Relaxed surfaces of YHf3N4 (Cmmm)

Miller indices refer to the conventional cell with roughly a = 9.2 Å, b = 6.5 Å, c = 3.3 Å. A slab's termination, or an adsorbate's site, needn't be the most stable one. Unless it was free, the lattice is the bulk crystal's, which may come from another functional.

A (021) slab (15 Hf, 20 N and 5 Y atoms), relaxed in r2SCAN:
40
Lattice="6.5106 0 0 0.0056 6.5106 0 0 0 24.653" pbc="T T F"
N 1.582 1.581 7.635
Y 3.274 3.271 7.639
N 4.959 1.591 7.731
N 1.595 4.957 7.731
N 4.962 4.958 7.719
Hf 0.021 0.021 7.844
Hf 3.282 0.012 7.887
Hf 0.015 3.282 7.887
N 6.492 6.487 9.935
Y 1.667 1.666 10.048
Hf 4.886 1.679 10.034
N 3.33 3.327 10.038
N 6.496 3.326 10.041
Hf 1.684 4.885 10.034
Hf 4.894 4.89 10.028
N 3.332 6.493 10.041
N 4.87 4.866 12.247
Y 0.033 0.033 12.327
Hf 3.288 0.033 12.327
N 4.868 1.71 12.327
Hf 0.035 3.288 12.327
Hf 3.291 3.288 12.327
N 1.714 4.866 12.327
N 1.712 1.71 12.406
N 3.25 0.082 14.612
Hf 1.687 1.686 14.625
Hf 4.898 1.691 14.619
N 0.085 3.25 14.612
N 3.252 3.249 14.615
Hf 1.695 4.897 14.619
Y 4.915 4.91 14.605
N 0.089 0.089 14.719
Hf 0.045 0.045 16.809
Hf 3.294 0.053 16.766
Hf 0.056 3.294 16.766
N 1.619 1.618 16.934
N 4.986 1.619 16.922
N 1.623 4.985 16.922
Y 3.308 3.305 17.014
N 4.999 4.995 17.018

A (100) slab (9 Hf, 12 N and 3 Y atoms), relaxed in r2SCAN with the first 8 atoms held:
24
Lattice="3.2485 0 0 0 6.5297 0 0 0 26.8713" pbc="T T F"
Hf 0 0 12.252
N 1.624 1.532 12.252
Y 0 3.265 12.252
N 1.624 4.998 12.252
N 0 0 14.485
Hf 1.624 1.632 14.553
N 0 3.265 14.62
Hf 1.624 4.897 14.553
Y 0 0 7.611
N 1.624 1.756 7.675
N 1.624 4.773 7.675
Hf 0 3.265 7.809
N 0 3.265 9.874
N 0 0 9.952
Hf 1.624 1.57 9.98
Hf 1.624 4.96 9.98
Y 0 0 16.821
Hf 0 3.265 16.833
N 1.624 1.725 16.867
N 1.624 4.805 16.867
Hf 1.624 1.639 19.011
Hf 1.624 4.891 19.011
N 0 0 19.242
N 0 3.265 19.167

A (131) slab (36 Hf, 48 N and 12 Y atoms), relaxed in r2SCAN:
96
Lattice="6.5106 0 0 -3.2529 16.8997 0 0 0 25.9457" pbc="T T F"
Y 0.043 14.875 7.553
Hf 3.281 14.747 7.893
N -1.628 13.314 8.181
N 1.686 13.309 8.163
N 3.264 4.708 8.312
N 0.052 4.737 8.378
Hf 4.914 3.504 8.621
Hf 1.669 3.525 8.667
Hf 3.282 11.842 8.732
Hf 0.032 11.899 8.753
N -0.088 1.857 8.949
N -1.672 10.32 8.93
N 1.713 10.342 9.018
N 3.37 1.887 9.068
Y 1.642 0.328 9.245
Y 0.027 8.747 9.315
Hf 4.92 0.369 9.393
Hf 3.273 8.819 9.594
N 1.711 7.215 9.921
N 4.865 7.213 9.947
N 0.071 15.589 9.871
N 3.255 15.57 9.879
Hf 3.292 5.704 10.145
Hf 0.035 5.7 10.189
Hf 1.639 14.082 10.35
Hf -1.567 14.103 10.355
N 4.863 4.092 10.649
N 1.716 4.11 10.729
N 3.235 12.487 10.702
N 0.075 12.53 10.767
Hf 3.272 2.419 11.237
Y 0.041 2.46 11.235
Y -1.575 10.927 11.276
Hf 1.634 10.907 11.287
N 4.868 0.851 11.639
N 0.087 9.309 11.623
N 3.249 9.312 11.614
N 1.714 0.871 11.685
Hf 0.03 16.242 12.022
Hf 3.301 16.234 12.009
Hf 1.654 7.8 12.112
Hf 4.947 7.812 12.141
N 3.241 6.239 12.36
N 0.085 6.251 12.423
N 1.621 14.712 12.473
N -1.541 14.723 12.565
Y 4.918 4.681 12.948
Hf 1.664 4.697 12.984
Hf 0.044 13.082 12.962
Y 3.301 13.098 12.998
N 3.248 3.056 13.381
N 0.086 3.067 13.473
N 1.623 11.528 13.523
N -1.533 11.54 13.586
Hf 0.054 9.979 13.834
Hf 3.271 9.967 13.805
Hf 1.678 1.537 13.923
Hf 4.917 1.545 13.937
N 0.093 0.028 14.307
N 3.247 0.008 14.26
N -1.541 8.467 14.331
N 1.621 8.47 14.323
Hf 0.074 6.872 14.659
Y 3.283 6.852 14.67
Y 1.667 15.319 14.71
Hf -1.564 15.36 14.709
N 1.632 5.249 15.178
N 4.983 5.292 15.244
N -0.008 13.669 15.217
N 3.356 13.687 15.296
Hf 0.069 3.697 15.596
Hf 3.275 3.676 15.59
Hf -1.584 12.076 15.8
Hf 1.673 12.079 15.757
N -0.003 10.564 16.025
N 3.353 10.566 15.999
N 1.637 2.19 16.075
N 4.963 2.209 16.066
Hf -1.565 8.96 16.352
Hf 0.04 0.51 16.553
Y 1.681 9.032 16.631
Y 3.318 0.551 16.701
N -0.005 7.437 16.928
N -1.662 15.892 16.877
N 3.38 7.459 17.016
N 1.796 15.922 16.996
Hf 1.676 5.88 17.192
Hf 4.936 5.937 17.214
Hf 0.039 14.254 17.279
Hf 3.305 14.275 17.325
N 1.656 13.042 17.568
N -1.556 13.071 17.633
N 0.022 4.47 17.783
N 3.336 4.465 17.765
Hf 4.937 3.032 18.053
Y 1.665 2.904 18.393

A (131) slab (18 Hf, 24 N and 6 Y atoms), relaxed in r2SCAN with the first 20 atoms held:
48
Lattice="6.5106 0 0 -1.6265 8.4499 0 0 0 25.4892" pbc="T T F"
Hf 0.014 4.371 10.742
Y 3.269 4.371 10.742
N 1.595 2.76 11.199
N 4.948 2.776 11.268
Hf 0.016 1.239 11.629
Hf 3.272 1.239 11.629
N -0.032 8.152 11.991
N 3.322 8.169 12.06
Y 1.648 6.557 12.516
Hf 4.903 6.557 12.516
N -0.026 4.946 12.973
N 3.327 4.962 13.042
Hf 1.651 3.425 13.404
Hf 4.906 3.425 13.404
N -0.026 1.888 13.765
N 3.327 1.905 13.834
Y 1.654 0.293 14.291
Hf 4.909 0.293 14.291
N 4.864 7.131 14.747
N 1.707 7.148 14.816
N -0.008 6.584 7.853
N 3.283 6.601 7.923
Hf 1.638 5.368 8.16
Hf 4.912 5.386 8.217
N 3.15 3.69 8.454
N 0.078 3.74 8.572
Y 4.881 2.173 8.856
Hf 1.623 2.264 9.121
N 0.059 0.647 9.465
N 3.224 0.633 9.489
Hf 0.015 7.577 9.682
Hf 3.269 7.563 9.738
N 1.579 5.984 10.193
N 4.957 6.018 10.277
Hf -0.003 5.553 15.179
Hf 3.307 5.565 15.18
N 1.691 4.061 15.587
N 4.879 4.051 15.597
Hf 3.287 2.383 16.08
Y 0.042 2.41 16.218
N 4.848 0.831 16.502
N 1.736 0.838 16.585
Hf 4.918 7.726 16.793
Hf 1.66 7.779 16.817
N 0.061 6.301 17.36
N 3.259 6.308 17.368
Hf 1.666 4.874 17.613
Y 4.895 4.747 17.96

A (110) slab (18 Hf, 24 N and 6 Y atoms), relaxed in r2SCAN:
48
Lattice="6.497 0 0 3.2485 5.6422 0 0 0 31.2764" pbc="T T F"
Y 6.258 0.147 7.623
Hf 8.001 2.915 7.993
N 1.553 1.036 9.007
N 3.133 3.802 9.032
N 4.93 0.9 9.203
N 6.585 3.738 9.16
Hf 3.286 1.866 10.212
Hf 4.879 4.717 10.167
Hf 6.447 1.887 10.366
Hf 8.102 4.769 10.392
N 4.855 2.785 11.544
N 0.041 0.061 11.609
N 3.224 0.085 11.595
N 1.645 2.743 11.591
Hf 1.635 0.952 12.959
Hf 4.873 0.958 12.981
Y 3.262 3.771 12.964
Y 6.488 3.779 12.976
N 3.233 1.853 14.349
N 6.507 1.85 14.347
N 4.87 4.785 14.388
N 8.12 4.774 14.393
Hf 3.249 0.025 15.638
Hf 6.497 0.025 15.638
Hf 4.873 2.846 15.638
Hf 8.121 2.846 15.638
N 1.625 0.919 16.883
N 4.875 0.908 16.889
N 3.239 3.843 16.93
N 6.513 3.84 16.927
Y 3.257 1.914 18.301
Y 6.484 1.922 18.313
Hf 4.872 4.735 18.296
Hf 8.111 4.741 18.317
N 4.89 2.908 19.732
N 8.101 2.949 19.685
N 6.521 5.608 19.682
N 9.705 5.632 19.667
Hf 1.644 0.924 20.885
Hf 3.298 3.806 20.91
Hf 4.866 0.976 21.11
Hf 6.46 3.827 21.064
N 3.161 1.955 22.117
N 4.815 4.793 22.074
N 6.612 1.891 22.245
N 8.193 4.657 22.269
Hf 1.745 2.778 23.284
Y 3.487 5.546 23.653
